Relaxed structures from a DFT study of interstitial H at the extrinsic stacking fault on (0001) in GaN (P63mc)

They can include metastable forms and reference structures, such as a clean host or a free molecule. Learned potentials proposed many of the starting structures, and made any amorphous part.

A guest at one site (Ga132HN132, charge +1), relaxed in r2SCAN:
265
Lattice="9.551 -5.5143 0 0 11.0286 0 0 0 28.5262" pbc="T T T"
Ga 4.772 -2.749 0.009
Ga 7.928 -2.733 0.048
Ga 3.185 0.009 0.011
Ga 6.361 0.009 0.012
Ga 4.783 2.767 0.01
Ga 7.96 2.753 0.013
Ga 0.002 5.525 0.012
Ga 3.191 5.531 0.011
Ga 6.365 5.519 0.012
Ga 9.546 5.513 0.002
Ga 1.59 8.28 0.003
Ga 1.635 2.785 0.059
N 9.55 -5.503 1.942
N 1.592 8.282 1.946
N 4.777 -2.75 1.951
N 7.956 -2.747 1.972
N 3.183 0.007 1.952
N 6.368 0.007 1.953
N 1.6 2.769 1.979
N 4.778 2.765 1.953
N 7.961 2.763 1.952
N 0.002 5.521 1.953
N 3.186 5.524 1.953
N 6.369 5.521 1.953
Ga 6.362 -3.672 2.612
Ga 1.591 -0.911 2.601
Ga 4.776 -0.914 2.604
Ga 7.96 -0.905 2.613
Ga 0.001 1.845 2.609
Ga 3.194 1.842 2.615
Ga 6.369 1.845 2.605
Ga 1.595 4.611 2.615
Ga 4.776 4.602 2.605
Ga 7.96 4.602 2.603
Ga 0.003 7.361 2.603
Ga 3.184 7.363 2.602
N 1.592 -0.914 4.544
N 4.777 -0.915 4.547
N 0.002 1.842 4.549
N 6.369 1.843 4.547
N 4.777 4.6 4.547
N 7.961 4.6 4.545
N 0.002 7.357 4.545
N 3.184 7.358 4.545
N 6.367 -3.673 4.551
N 7.961 -0.913 4.552
N 3.187 1.841 4.553
N 1.594 4.602 4.553
Ga 4.776 -2.753 5.197
Ga 7.96 -2.753 5.197
Ga 0.001 0.004 5.197
Ga 3.185 0.002 5.197
Ga 6.367 0.005 5.197
Ga 1.594 2.762 5.197
Ga 4.779 2.762 5.198
Ga 7.961 2.762 5.194
Ga 0.001 5.521 5.199
Ga 3.187 5.521 5.197
Ga 6.369 5.517 5.197
Ga 1.593 8.277 5.194
N 4.777 -2.756 7.14
N 7.961 -2.756 7.14
N 0.002 0.001 7.14
N 3.185 0.001 7.14
N 6.369 0.002 7.141
N 1.594 2.759 7.141
N 4.778 2.759 7.141
N 7.961 2.759 7.139
N 0.002 5.516 7.142
N 3.186 5.516 7.141
N 6.37 5.515 7.14
N 1.594 8.273 7.139
Ga 6.369 -3.675 7.785
Ga 1.593 -0.918 7.786
Ga 4.777 -0.918 7.786
Ga 7.961 -0.918 7.786
Ga 0.002 1.839 7.785
Ga 3.186 1.839 7.785
Ga 6.37 1.839 7.786
Ga 1.594 4.597 7.785
Ga 4.778 4.597 7.786
Ga 7.961 4.596 7.785
Ga 0.002 7.354 7.786
Ga 3.185 7.354 7.786
N 6.37 -3.678 9.732
N 1.594 -0.921 9.732
N 4.778 -0.921 9.733
N 7.961 -0.921 9.732
N 0.002 1.836 9.732
N 3.186 1.836 9.732
N 6.37 1.836 9.732
N 1.594 4.593 9.732
N 4.778 4.593 9.733
N 7.962 4.593 9.732
N 0.002 7.351 9.732
N 3.186 7.351 9.732
Ga 4.778 -2.759 10.372
Ga 7.962 -2.76 10.372
Ga 0.002 -0.002 10.372
Ga 3.186 -0.002 10.372
Ga 6.37 -0.002 10.372
Ga 1.594 2.755 10.372
Ga 4.778 2.755 10.372
Ga 7.962 2.755 10.372
Ga 0.002 5.512 10.372
Ga 3.186 5.512 10.372
Ga 6.37 5.512 10.372
Ga 1.594 8.269 10.372
N 7.962 -2.763 12.324
N 3.186 -0.005 12.324
N 6.37 -0.005 12.323
N 1.594 2.752 12.324
N 4.778 2.752 12.324
N 7.962 2.752 12.324
N 0.003 5.509 12.324
N 3.187 5.509 12.323
N 6.37 5.509 12.324
N 1.594 8.266 12.324
N 4.778 8.266 12.324
N 0.003 11.023 12.324
Ga 6.37 -1.844 12.962
Ga 1.594 0.913 12.963
Ga 4.778 0.913 12.962
Ga 7.962 0.913 12.962
Ga 0.003 3.67 12.963
Ga 3.186 3.671 12.962
Ga 6.37 3.67 12.962
Ga 1.595 6.427 12.962
Ga 4.779 6.428 12.962
Ga 7.962 6.428 12.963
Ga 0.003 9.185 12.963
Ga 3.186 9.185 12.962
N 6.371 -1.846 14.917
N 1.594 0.91 14.918
N 4.777 0.91 14.917
N 7.962 0.91 14.917
N 0.003 3.667 14.918
N 3.186 3.668 14.917
N 6.37 3.667 14.917
N 1.596 6.424 14.917
N 4.78 6.425 14.917
N 7.962 6.425 14.918
N 0.003 9.182 14.918
N 3.187 9.182 14.917
Ga 0.003 7.342 15.55
Ga 4.779 -0.929 15.552
Ga 7.962 -0.928 15.553
Ga 0.003 1.829 15.554
Ga 3.186 1.83 15.552
Ga 6.369 1.828 15.551
Ga 1.595 4.586 15.553
Ga 4.778 4.586 15.552
Ga 7.962 4.586 15.553
Ga 3.188 7.343 15.552
Ga 6.371 7.344 15.552
Ga 1.595 10.1 15.552
N 4.78 -0.932 17.509
N 7.963 -0.932 17.512
N 0.003 1.826 17.513
N 3.186 1.828 17.509
N 6.368 1.824 17.508
N 1.595 4.583 17.512
N 4.777 4.583 17.509
N 7.961 4.583 17.512
N 0.003 7.338 17.506
N 3.189 7.339 17.509
N 6.371 7.343 17.51
N 1.596 10.097 17.511
Ga 7.962 -2.769 18.147
Ga 3.19 -0.01 18.139
Ga 6.371 -0.013 18.145
Ga 1.595 2.745 18.146
Ga 4.779 2.746 18.144
Ga 7.962 2.74 18.137
Ga 0.003 5.501 18.146
Ga 3.187 5.502 18.145
Ga 6.367 5.504 18.14
Ga 1.596 8.255 18.138
Ga 4.779 8.259 18.145
Ga 0.003 11.016 18.143
N 7.964 -2.772 20.108
N 3.194 -0.01 20.096
N 6.372 -0.017 20.103
N 1.595 2.743 20.107
N 4.778 2.744 20.102
N 7.961 2.733 20.093
N 0.003 5.499 20.105
N 3.186 5.499 20.104
N 6.364 5.504 20.096
N 1.597 8.249 20.094
N 4.781 8.257 20.104
N 0.003 11.01 20.106
Ga 4.78 -0.934 20.733
Ga 7.964 -0.932 20.736
Ga 0.004 1.824 20.727
Ga 3.188 1.825 20.733
Ga 6.367 1.821 20.729
Ga 1.595 4.583 20.735
Ga 4.777 4.581 20.733
Ga 7.947 4.569 20.704
Ga 0.004 7.338 20.73
Ga 3.189 7.337 20.732
Ga 6.371 7.339 20.736
Ga 1.61 10.086 20.705
N 4.778 -0.934 22.692
N 7.966 -0.935 22.7
N 0.007 1.801 22.705
N 3.185 1.827 22.696
N 6.362 1.817 22.688
N 1.595 4.581 22.697
N 4.779 4.582 22.693
N 7.939 4.557 22.659
N 0.005 7.339 22.692
N 3.193 7.339 22.692
N 6.379 7.34 22.702
N 1.622 10.077 22.662
Ga 0.008 10.951 23.191
Ga 7.972 -2.772 23.319
Ga 3.191 -0.01 23.32
Ga 6.366 -0.016 23.32
Ga 1.595 2.743 23.317
Ga 4.779 2.746 23.327
Ga 7.953 2.727 23.317
Ga 0.006 5.504 23.328
Ga 3.191 5.504 23.32
Ga 6.37 5.499 23.322
Ga 1.601 8.251 23.323
Ga 4.782 8.259 23.329
H 9.055 -4.772 25.186
N 9.49 5.335 25.177
N 4.792 -2.757 25.287
N 7.976 -2.751 25.299
N 3.177 0.011 25.281
N 6.349 -0.007 25.279
N 7.941 2.702 25.275
N 1.635 2.801 25.287
N 4.776 2.762 25.286
N 0.006 5.513 25.29
N 3.206 5.541 25.278
N 6.378 5.51 25.284
N 1.589 8.289 25.284
Ga 1.617 -0.913 25.938
Ga 4.769 -0.925 25.933
Ga 7.936 -0.869 25.935
Ga 3.204 1.841 25.944
Ga 6.348 1.819 25.933
Ga 7.884 4.493 25.946
Ga 4.776 4.6 25.931
Ga 1.634 4.666 25.936
Ga 6.369 7.344 25.947
Ga 0.003 7.353 25.931
Ga 3.193 7.373 25.929
Ga 0.058 2.254 26.12
N 6.371 -3.67 27.89
N 1.585 -0.901 27.872
N 4.772 -0.912 27.881
N 7.958 -0.911 27.883
N 3.187 1.847 27.889
N 6.367 1.842 27.881
N 0.009 1.876 27.945
N 1.597 4.605 27.884
N 4.777 4.604 27.88
N 7.957 4.595 27.877
N 0.001 7.359 27.879
N 3.183 7.365 27.878

A guest at one site (Ga132HN132, charge +1), relaxed in r2SCAN:
265
Lattice="9.551 -5.5143 0 0 11.0286 0 0 0 28.5262" pbc="T T T"
N 4.776 -2.756 1.939
N 7.962 -2.756 1.948
N 3.183 0 1.948
N 6.368 0.001 1.94
N 1.59 2.758 1.948
N 4.776 2.759 1.939
N 7.959 2.761 1.948
N 0.001 5.516 1.939
N 3.184 5.516 1.94
N 6.369 5.514 1.948
N 1.593 8.275 1.948
N 0.001 0.001 1.953
Ga 6.366 -3.673 2.569
Ga 1.591 -0.917 2.582
Ga 4.779 -0.919 2.571
Ga 7.96 -0.914 2.571
Ga 0.001 1.838 2.582
Ga 3.187 1.841 2.569
Ga 6.365 1.838 2.571
Ga 1.592 4.6 2.571
Ga 4.773 4.595 2.571
Ga 7.961 4.597 2.582
Ga 0.001 7.351 2.569
Ga 3.187 7.352 2.571
N 6.363 -3.672 4.525
N 4.781 -0.92 4.527
N 7.96 -0.912 4.527
N 3.19 1.843 4.525
N 6.364 1.837 4.527
N 1.593 4.602 4.527
N 4.772 4.594 4.527
N 0.001 7.348 4.525
N 3.189 7.351 4.527
N 1.591 -0.916 4.552
N 0.001 1.837 4.552
N 7.962 4.598 4.552
Ga 7.947 -2.746 5.147
Ga 3.199 0.008 5.147
Ga 7.958 2.743 5.147
Ga 1.605 2.768 5.147
Ga 6.353 5.522 5.147
Ga 1.594 8.257 5.147
Ga 4.773 -2.754 5.165
Ga 0.001 0.001 5.176
Ga 6.368 0.001 5.164
Ga 4.779 2.76 5.165
Ga 0.001 5.512 5.165
Ga 3.184 5.516 5.164
N 4.773 -2.754 7.124
N 7.938 -2.738 7.104
N 3.211 0.012 7.104
N 6.368 0.001 7.122
N 7.955 2.731 7.104
N 1.614 2.776 7.104
N 4.78 2.761 7.124
N 0.001 5.512 7.124
N 3.184 5.516 7.122
N 6.342 5.526 7.104
N 1.597 8.245 7.104
N 0.001 0.001 7.206
Ga 1.669 -0.962 7.679
Ga 0.001 1.928 7.679
Ga 7.883 4.553 7.679
Ga 6.361 -3.671 7.759
Ga 4.789 -0.919 7.766
Ga 7.955 -0.906 7.766
Ga 3.191 1.844 7.759
Ga 6.36 1.83 7.766
Ga 1.597 4.609 7.766
Ga 4.764 4.595 7.766
Ga 0.001 7.346 7.759
Ga 3.192 7.344 7.766
N 6.367 -3.674 9.714
N 1.629 -0.939 9.668
N 4.774 -0.915 9.721
N 7.959 -0.921 9.721
Ga 0.001 0.001 9.661
N 3.185 1.84 9.714
N 6.371 1.841 9.721
N 0.001 1.882 9.667
N 1.593 4.593 9.721
N 4.779 4.599 9.721
N 7.923 4.576 9.667
N 0.001 7.353 9.714
N 3.181 7.355 9.721
Ga 4.772 -2.753 10.364
Ga 7.946 -2.755 10.367
Ga 3.192 0.013 10.367
Ga 6.368 0.001 10.365
Ga 7.966 2.746 10.367
Ga 1.606 2.76 10.367
Ga 4.781 2.761 10.364
Ga 0.001 5.511 10.364
Ga 3.184 5.516 10.365
Ga 6.36 5.527 10.367
Ga 1.586 8.261 10.367
H 0.001 0.002 11.579
N 4.774 -2.754 12.315
N 7.96 -2.76 12.317
N 3.181 0.004 12.317
N 6.368 0.002 12.316
N 1.592 2.754 12.317
N 4.778 2.76 12.315
N 7.963 2.761 12.317
N 0.001 5.513 12.315
N 3.184 5.516 12.316
N 6.372 5.518 12.317
N 1.589 8.275 12.317
N 0.001 0.002 12.587
Ga 7.903 -4.561 13.034
Ga 3.184 -1.836 12.971
Ga 6.362 -1.832 12.969
Ga 4.783 0.924 12.969
Ga 7.959 0.913 12.969
Ga 1.65 0.953 13.034
Ga 0.001 3.677 12.971
Ga 3.19 3.682 12.969
Ga 6.368 3.678 12.971
Ga 1.593 6.428 12.969
Ga 4.769 6.438 12.969
Ga 0.001 9.126 13.034
N 3.182 -1.835 14.916
N 6.365 -1.836 14.916
N 4.778 0.923 14.916
N 7.961 0.918 14.916
N 0.001 3.675 14.916
N 3.187 3.678 14.916
N 6.37 3.679 14.916
N 1.591 6.433 14.916
N 4.775 6.437 14.916
N 7.947 -4.586 14.959
N 1.605 0.928 14.959
N 0.001 9.177 14.959
Ga 6.354 -3.666 15.589
Ga 1.597 -0.92 15.587
Ga 4.775 -0.915 15.568
Ga 7.958 -0.92 15.568
Ga 0.001 1.845 15.587
Ga 3.199 1.848 15.589
Ga 6.371 1.84 15.568
Ga 1.594 4.594 15.568
Ga 4.778 4.599 15.568
Ga 7.955 4.594 15.587
Ga 0.001 7.337 15.589
Ga 3.181 7.354 15.568
N 6.362 -3.671 17.528
N 1.594 -0.918 17.527
N 4.775 -0.916 17.514
N 7.959 -0.919 17.514
N 0.001 1.841 17.527
N 3.19 1.843 17.528
N 6.37 1.84 17.514
N 1.593 4.595 17.514
N 4.777 4.598 17.514
N 7.959 4.596 17.527
N 0.001 7.347 17.528
N 3.182 7.354 17.514
Ga 4.77 -2.752 18.17
Ga 7.957 -2.755 18.171
Ga 0.001 0.002 18.173
Ga 3.186 0.003 18.171
Ga 6.368 0.002 18.164
Ga 1.595 2.76 18.171
Ga 4.782 2.762 18.17
Ga 7.96 2.756 18.171
Ga 0.001 5.509 18.17
Ga 3.184 5.516 18.164
Ga 6.366 5.517 18.171
Ga 1.592 8.271 18.171
N 4.774 -2.754 20.114
N 7.959 -2.755 20.115
N 0.001 0.002 20.116
N 3.185 0.002 20.115
N 6.368 0.002 20.11
N 1.593 2.759 20.115
N 4.778 2.76 20.114
N 7.96 2.758 20.115
N 0.001 5.513 20.114
N 3.184 5.516 20.11
N 6.367 5.516 20.115
N 1.592 8.272 20.115
Ga 6.367 -3.674 20.756
Ga 1.593 -0.918 20.757
Ga 4.776 -0.917 20.757
Ga 7.959 -0.918 20.757
Ga 0.001 1.84 20.757
Ga 3.186 1.84 20.756
Ga 6.368 1.839 20.757
Ga 1.593 4.597 20.757
Ga 4.776 4.598 20.757
Ga 7.959 4.597 20.757
Ga 0.001 7.352 20.756
Ga 3.184 7.353 20.757
N 6.368 -3.674 22.704
N 1.592 -0.918 22.704
N 4.776 -0.917 22.704
N 7.959 -0.917 22.704
N 0.001 1.84 22.704
N 3.185 1.84 22.704
N 6.368 1.839 22.704
N 1.593 4.597 22.704
N 4.776 4.597 22.704
N 7.96 4.597 22.704
N 0.001 7.354 22.704
N 3.184 7.354 22.704
Ga 4.776 -2.756 23.343
Ga 7.96 -2.756 23.343
Ga 0.001 0.002 23.343
Ga 3.184 0.002 23.343
Ga 6.368 0.002 23.344
Ga 1.592 2.758 23.343
Ga 4.776 2.759 23.343
Ga 7.96 2.759 23.343
Ga 0.001 5.516 23.343
Ga 3.184 5.516 23.344
Ga 6.368 5.516 23.343
Ga 1.592 8.273 23.343
N 4.776 -2.756 25.294
N 7.96 -2.756 25.294
N 0.001 0.002 25.294
N 3.184 0.002 25.294
N 6.368 0.002 25.294
N 1.592 2.758 25.294
N 4.776 2.759 25.294
N 7.96 2.759 25.294
N 0.001 5.516 25.294
N 3.184 5.516 25.294
N 6.369 5.516 25.294
N 1.592 8.274 25.294
Ga 6.368 -3.675 25.93
Ga 1.592 -0.917 25.93
Ga 4.776 -0.917 25.929
Ga 7.96 -0.918 25.929
Ga 0.001 1.839 25.93
Ga 3.184 1.839 25.93
Ga 6.369 1.84 25.929
Ga 1.592 4.596 25.929
Ga 4.777 4.597 25.929
Ga 7.96 4.597 25.93
Ga 0.001 7.355 25.93
Ga 3.184 7.354 25.929
N 6.369 -3.675 27.884
N 1.591 -0.917 27.885
N 4.775 -0.917 27.882
N 7.96 -0.919 27.882
N 0.001 1.839 27.885
N 3.183 1.839 27.884
N 6.369 1.84 27.882
N 1.593 4.595 27.882
N 4.777 4.598 27.882
N 7.961 4.597 27.885
N 0.001 7.355 27.884
N 3.183 7.355 27.882
Ga 4.776 -2.755 28.511
Ga 7.961 -2.756 28.517
Ga 0.001 0.002 28.519
Ga 3.183 0.001 28.517
Ga 6.368 0.002 28.512
Ga 1.591 2.758 28.517
Ga 4.776 2.759 28.511
Ga 7.96 2.76 28.517
Ga 0.001 5.516 28.511
Ga 3.184 5.516 28.512
Ga 6.369 5.515 28.517
Ga 1.593 8.274 28.517

A guest at one site (Ga132HN132, charge +1), relaxed in r2SCAN:
265
Lattice="9.551 -5.5143 0 0 11.0286 0 0 0 28.5262" pbc="T T T"
Ga 4.78 -2.758 0.002
Ga 7.964 -2.758 0.002
Ga 0.005 0 0.002
Ga 3.188 0 0.002
Ga 6.372 -0.001 0.002
Ga 1.596 2.757 0.002
Ga 4.78 2.757 0.002
Ga 7.964 2.757 0.002
Ga 0.005 5.514 0.002
Ga 3.188 5.514 0.002
Ga 6.372 5.514 0.002
Ga 1.596 8.271 0.002
N 4.78 -2.761 1.953
N 7.964 -2.761 1.953
N 0.005 -0.003 1.953
N 3.188 -0.003 1.953
N 6.372 -0.003 1.953
N 1.596 2.754 1.953
N 4.78 2.754 1.953
N 7.964 2.754 1.953
N 0.005 5.511 1.953
N 3.188 5.511 1.953
N 6.372 5.511 1.953
N 1.596 8.268 1.953
Ga 6.372 -3.68 2.589
Ga 1.596 -0.923 2.59
Ga 4.78 -0.923 2.59
Ga 7.964 -0.923 2.589
Ga 0.005 1.835 2.59
Ga 3.188 1.835 2.59
Ga 6.372 1.835 2.589
Ga 1.596 4.592 2.59
Ga 4.78 4.592 2.589
Ga 7.964 4.592 2.59
Ga 0.005 7.349 2.589
Ga 3.188 7.349 2.589
N 4.78 -0.926 4.544
N 7.964 -0.925 4.543
N 0.005 1.832 4.544
N 3.188 1.832 4.544
N 6.372 1.832 4.543
N 1.596 4.589 4.544
N 4.779 4.589 4.543
N 7.963 4.589 4.544
N 0.005 7.346 4.543
N 3.188 7.346 4.543
N 6.372 7.346 4.543
N 1.596 10.103 4.545
Ga 7.963 -2.763 5.177
Ga 3.189 -0.007 5.176
Ga 6.373 -0.006 5.175
Ga 7.964 2.749 5.176
Ga 1.596 2.751 5.177
Ga 4.781 2.751 5.177
Ga 0.005 5.508 5.177
Ga 3.188 5.508 5.177
Ga 6.371 5.508 5.175
Ga 1.596 8.264 5.177
Ga 4.78 8.264 5.176
Ga 0.004 11.022 5.176
N 7.963 -2.766 7.134
N 3.19 -0.01 7.135
N 6.374 -0.009 7.131
N 1.596 2.749 7.134
N 4.781 2.748 7.134
N 7.963 2.746 7.132
N 0.005 5.505 7.134
N 3.188 5.505 7.134
N 6.37 5.505 7.131
N 1.596 8.261 7.134
N 4.78 8.26 7.132
N 0.003 11.019 7.135
Ga 4.785 -0.931 7.757
Ga 7.965 -0.928 7.766
Ga 0.004 1.83 7.761
Ga 3.189 1.83 7.761
Ga 6.372 1.828 7.764
Ga 1.596 4.588 7.764
Ga 4.779 4.586 7.766
Ga 7.959 4.583 7.757
Ga 0.004 7.343 7.765
Ga 3.189 7.343 7.765
Ga 6.372 7.342 7.764
Ga 1.596 10.098 7.759
N 4.79 -0.937 9.716
N 7.966 -0.931 9.725
N 0.004 1.827 9.724
N 3.188 1.827 9.724
N 6.37 1.824 9.724
N 1.596 4.586 9.726
N 4.778 4.584 9.725
N 7.954 4.578 9.716
N 0.004 7.341 9.725
N 3.189 7.341 9.725
N 6.374 7.339 9.724
N 1.596 10.098 9.721
Ga 3.203 -0.02 10.321
Ga 1.596 2.752 10.341
Ga 9.541 5.495 10.321
Ga 7.962 -2.768 10.353
Ga 6.375 -0.012 10.354
Ga 4.782 2.746 10.353
Ga 7.961 2.742 10.352
Ga 0.004 5.503 10.355
Ga 3.189 5.503 10.355
Ga 6.369 5.502 10.354
Ga 1.596 8.258 10.351
Ga 4.783 8.256 10.352
N 7.962 -2.769 12.316
N 3.212 -0.029 12.294
N 6.373 -0.012 12.317
N 1.596 2.728 12.324
N 4.782 2.745 12.316
N 7.96 2.742 12.315
N 0.006 5.499 12.318
N 3.187 5.499 12.318
N 6.371 5.503 12.317
N 9.532 5.485 12.294
N 1.596 8.259 12.315
N 4.784 8.257 12.315
Ga 1.596 0.842 12.779
Ga 9.55 3.651 12.942
Ga 3.194 9.165 12.942
Ga 6.371 -1.847 12.955
Ga 9.544 -1.849 12.952
Ga 4.79 0.913 12.952
Ga 7.965 0.906 12.952
Ga 3.2 3.666 12.952
Ga 6.373 3.667 12.955
Ga 1.596 6.419 12.954
Ga 4.779 6.421 12.952
Ga 7.954 6.427 12.952
H 1.597 1.977 14.432
N 3.185 -1.814 14.903
N 6.374 -1.837 14.912
N 4.803 0.913 14.913
N 7.974 0.926 14.91
N 1.596 1.052 14.889
N 0.003 3.668 14.919
N 3.19 3.668 14.919
N 6.37 3.677 14.912
N 1.596 6.435 14.912
N 4.77 6.44 14.91
N 7.94 6.428 14.913
N 0.008 9.215 14.903
Ga 9.433 -3.646 15.637
Ga 4.792 -0.92 15.566
Ga 7.959 -0.907 15.562
Ga 6.395 1.845 15.563
Ga 3.311 1.868 15.638
Ga 1.596 4.602 15.57
Ga 4.784 4.608 15.562
Ga 7.952 4.595 15.566
Ga 0.009 7.355 15.559
Ga 3.184 7.355 15.559
Ga 6.349 7.359 15.563
Ga 1.597 10.058 15.566
N 6.37 -3.666 17.511
N 9.544 -3.665 17.544
N 1.596 -0.885 17.487
N 4.781 -0.911 17.511
N 7.964 -0.908 17.51
N 3.199 1.849 17.544
N 6.374 1.848 17.511
N 1.596 4.604 17.513
N 4.78 4.606 17.51
N 7.963 4.603 17.511
N 0.007 7.367 17.505
N 3.186 7.367 17.505
Ga 9.546 -5.509 18.175
Ga 4.778 -2.749 18.166
Ga 7.945 -2.737 18.185
Ga 3.198 0.006 18.175
Ga 6.373 0.011 18.167
Ga 1.596 2.773 18.174
Ga 4.798 2.778 18.185
Ga 7.965 2.765 18.166
Ga 0.004 5.526 18.164
Ga 3.189 5.526 18.164
Ga 6.371 5.525 18.167
Ga 1.596 8.283 18.159
N 4.779 -2.749 20.108
N 7.96 -2.747 20.119
N 0.005 0.006 20.111
N 3.187 0.006 20.111
N 6.371 0.009 20.109
N 1.596 2.765 20.112
N 4.783 2.768 20.119
N 7.964 2.765 20.108
N 0.005 5.524 20.106
N 3.188 5.524 20.106
N 6.373 5.523 20.109
N 1.596 8.286 20.099
Ga 6.369 -3.669 20.763
Ga 1.596 -0.911 20.764
Ga 4.782 -0.912 20.761
Ga 7.964 -0.907 20.763
Ga 0.004 1.846 20.761
Ga 3.189 1.846 20.761
Ga 6.375 1.845 20.763
Ga 1.596 4.605 20.759
Ga 4.78 4.607 20.763
Ga 7.962 4.602 20.761
Ga 0.006 7.362 20.756
Ga 3.187 7.362 20.756
N 6.371 -3.671 22.705
N 1.596 -0.913 22.704
N 4.78 -0.913 22.703
N 7.964 -0.912 22.704
N 0.004 1.843 22.703
N 3.188 1.843 22.703
N 6.373 1.844 22.705
N 1.596 4.601 22.702
N 4.78 4.602 22.704
N 7.964 4.601 22.703
N 0.006 7.359 22.7
N 3.187 7.359 22.7
Ga 4.779 -2.752 23.351
Ga 7.963 -2.751 23.35
Ga 0.004 0.005 23.351
Ga 3.189 0.005 23.351
Ga 6.372 0.005 23.352
Ga 1.596 2.763 23.35
Ga 4.78 2.763 23.35
Ga 7.965 2.762 23.351
Ga 0.005 5.521 23.35
Ga 3.187 5.521 23.35
Ga 6.372 5.52 23.352
Ga 1.596 8.277 23.351
N 4.779 -2.754 25.296
N 7.964 -2.754 25.296
N 0.004 0.003 25.296
N 3.188 0.003 25.296
N 6.372 0.003 25.297
N 1.596 2.76 25.295
N 4.78 2.76 25.296
N 7.964 2.76 25.296
N 0.005 5.518 25.295
N 3.188 5.518 25.295
N 6.372 5.517 25.297
N 1.596 8.274 25.296
Ga 6.372 -3.674 25.94
Ga 1.596 -0.916 25.94
Ga 4.78 -0.917 25.94
Ga 7.964 -0.916 25.94
Ga 0.005 1.841 25.94
Ga 3.188 1.841 25.94
Ga 6.372 1.841 25.94
Ga 1.596 4.598 25.939
Ga 4.78 4.598 25.94
Ga 7.964 4.598 25.94
Ga 0.005 7.355 25.94
Ga 3.188 7.355 25.94
N 6.372 -3.676 27.888
N 1.596 -0.919 27.888
N 4.78 -0.919 27.888
N 7.964 -0.919 27.888
N 0.005 1.838 27.888
N 3.188 1.838 27.888
N 6.372 1.838 27.888
N 1.596 4.595 27.887
N 4.78 4.595 27.888
N 7.964 4.595 27.888
N 0.005 7.352 27.888
N 3.188 7.352 27.888
